Relaxed surfaces of Te4PbBi (P-3m1)

Miller indices refer to the conventional cell with roughly a = 4.5 Å, c = 24.6 Å. A slab's termination, or an adsorbate's site, needn't be the most stable one. Unless it was free, the lattice is the bulk crystal's, which may come from another functional.

A (0001) slab (2 Bi, 2 Pb and 8 Te atoms), relaxed in r2SCAN with the first 6 atoms held:
12
Lattice="4.4455 0 0 -2.2228 3.85 0 0 0 36.2688" pbc="T T F"
Te 2.223 1.283 13.705
Bi 0 0 15.387
Te 0 2.567 17.436
Pb 2.223 1.283 19.397
Te 0 0 21.372
Pb 0 2.567 23.346
Te 2.223 1.283 7.405
Te 0 0 9.091
Te 0 2.567 10.816
Te 2.223 1.283 25.288
Bi 0 0 27.347
Te 0 2.567 29.011

A (01-14) slab (8 Bi, 8 Pb and 32 Te atoms), relaxed in r2SCAN with the first 24 atoms held:
48
Lattice="4.4455 0 0 0 29.2479 0 0 0 24.9336" pbc="T T F"
Te 2.223 18 10.503
Te 0 10.468 10.639
Bi 0 20.106 10.708
Te 2.223 22.524 10.72
Te 2.223 12.597 10.83
Pb 0 24.866 10.779
Te 2.223 27.221 10.83
Pb 0 0.327 10.882
Te 2.223 2.67 10.94
Bi 0 5.088 10.952
Te 0 14.726 11.021
Te 2.223 7.194 11.157
Te 0 20.027 13.776
Te 2.223 12.495 13.912
Bi 2.223 22.133 13.981
Te 0 24.551 13.993
Te 0 0 14.103
Te 0 14.624 14.103
Pb 2.223 26.893 14.052
Pb 2.223 2.354 14.155
Te 0 4.697 14.213
Bi 2.223 7.115 14.225
Te 2.223 16.753 14.294
Te 0 9.221 14.431
Te 0 15.817 7.32
Te 2.223 8.564 7.497
Bi 2.223 17.732 7.521
Te 0 20.386 7.498
Pb 2.223 22.475 7.63
Te 0 0.529 7.744
Te 0 25.072 7.683
Te 0 10.507 7.81
Pb 2.223 27.26 7.765
Te 2.223 12.747 7.885
Bi 2.223 2.831 7.998
Te 0 5.017 7.955
Bi 0 24.39 16.936
Te 0 14.474 17.049
Te 2.223 22.204 16.979
Te 2.223 16.714 17.124
Te 2.223 26.692 17.19
Pb 0 29.208 17.168
Te 2.223 2.149 17.25
Pb 0 4.745 17.304
Te 2.223 6.835 17.435
Bi 0 9.489 17.412
Te 0 18.657 17.437
Te 2.223 11.403 17.613

A (01-13) slab (12 Bi, 12 Pb and 48 Te atoms), relaxed in r2SCAN with the first 26 atoms held:
72
Lattice="8.8911 0 0 -2.2228 27.4168 0 0 0 24.935" pbc="T T F"
Te 2.223 1.622 10.722
Te 6.668 1.622 10.722
Pb 0 3.953 11.054
Pb 4.446 3.953 11.054
Te 2.223 6.272 11.392
Te 6.668 6.272 11.392
Bi 0 8.671 11.692
Bi 4.446 8.671 11.692
Te 0 14.051 12.024
Te 4.446 14.051 12.024
Te 2.223 10.738 12.147
Te 6.668 10.738 12.147
Te 2.223 16.141 12.467
Te 6.668 16.141 12.467
Te 2.223 21.545 12.788
Te 6.668 21.545 12.788
Te 0 18.232 12.911
Te 4.446 18.232 12.911
Bi 0 23.611 13.243
Bi 4.446 23.611 13.243
Te 2.223 26.01 13.543
Te 6.668 26.01 13.543
Pb 2.223 0.912 13.881
Pb 6.668 0.912 13.881
Te 0 3.244 14.213
Te 4.446 3.244 14.213
Te 6.673 27.311 7.14
Pb 2.032 2.122 7.732
Pb 6.861 2.143 7.725
Te 0.008 4.408 7.858
Te 4.446 4.596 7.954
Bi 6.579 6.834 8.512
Bi 2.306 6.946 8.472
Te 0.031 8.99 8.648
Te 4.453 9.017 8.575
Te 2.244 12.629 8.663
Te 6.638 12.633 8.653
Te 4.429 14.46 9.193
Te -0.017 14.605 9.208
Te 2.192 16.745 9.552
Te 6.69 16.746 9.553
Te 0 19.696 9.583
Te 4.434 19.653 9.653
Bi 6.66 21.614 9.853
Bi 2.221 21.654 9.856
Te 4.449 24.328 10.115
Pb 6.656 26.575 10.056
Te -0.018 24.295 10.19
Pb 2.225 26.31 10.392
Pb 2.221 5.973 14.543
Te 4.464 7.987 14.745
Te -0.003 7.954 14.82
Pb 6.681 5.708 14.879
Bi 2.225 10.628 15.079
Bi 6.676 10.669 15.082
Te 0.011 12.63 15.281
Te 4.445 12.587 15.352
Te 2.253 15.538 15.383
Te 6.647 15.536 15.382
Te 4.463 17.678 15.727
Te 0.017 17.822 15.742
Te 6.698 19.649 16.282
Te 2.201 19.654 16.272
Te 4.415 23.293 16.287
Te -0.008 23.266 16.36
Bi 6.758 25.449 16.423
Bi 2.139 25.336 16.463
Te 2.222 0.269 16.981
Te 6.661 0.458 17.077
Pb -0.193 2.722 17.21
Pb 4.636 2.744 17.203
Te 6.664 4.971 17.795

A (01-12) slab (6 Bi, 6 Pb and 24 Te atoms), relaxed in r2SCAN with the first 14 atoms held:
36
Lattice="4.4455 0 0 0 26.0302 0 0 0 27.0865" pbc="T T F"
Bi 0 20.313 11.636
Bi 2.223 6.856 11.773
Te 2.223 22.651 12.256
Te 0 8.842 12.501
Te 2.223 12.142 12.823
Pb 0 24.903 12.901
Te 2.223 1.139 13.543
Te 0 14.154 13.543
Pb 0 3.405 14.185
Te 2.223 16.166 14.264
Te 0 19.466 14.585
Te 2.223 5.657 14.831
Bi 2.223 21.452 15.314
Bi 0 7.994 15.451
Te 0 16.657 7.941
Bi 2.223 18.723 8.364
Te 0 21.191 8.661
Te 0 11.348 9.206
Pb 2.223 23.569 9.284
Te 0 25.833 9.836
Te 2.223 13.083 9.993
Pb 2.223 2.151 10.585
Te 0 15.337 10.596
Te 0 4.432 11.106
Te 2.223 18.216 11.28
Te 2.223 10.092 15.807
Te 0 23.875 15.981
Pb 2.223 0.126 16.502
Te 0 12.971 16.49
Te 2.223 15.225 17.093
Te 0 2.475 17.251
Pb 2.223 4.739 17.802
Te 0 16.96 17.881
Te 0 7.117 18.426
Bi 2.223 9.585 18.722
Te 0 11.651 19.145
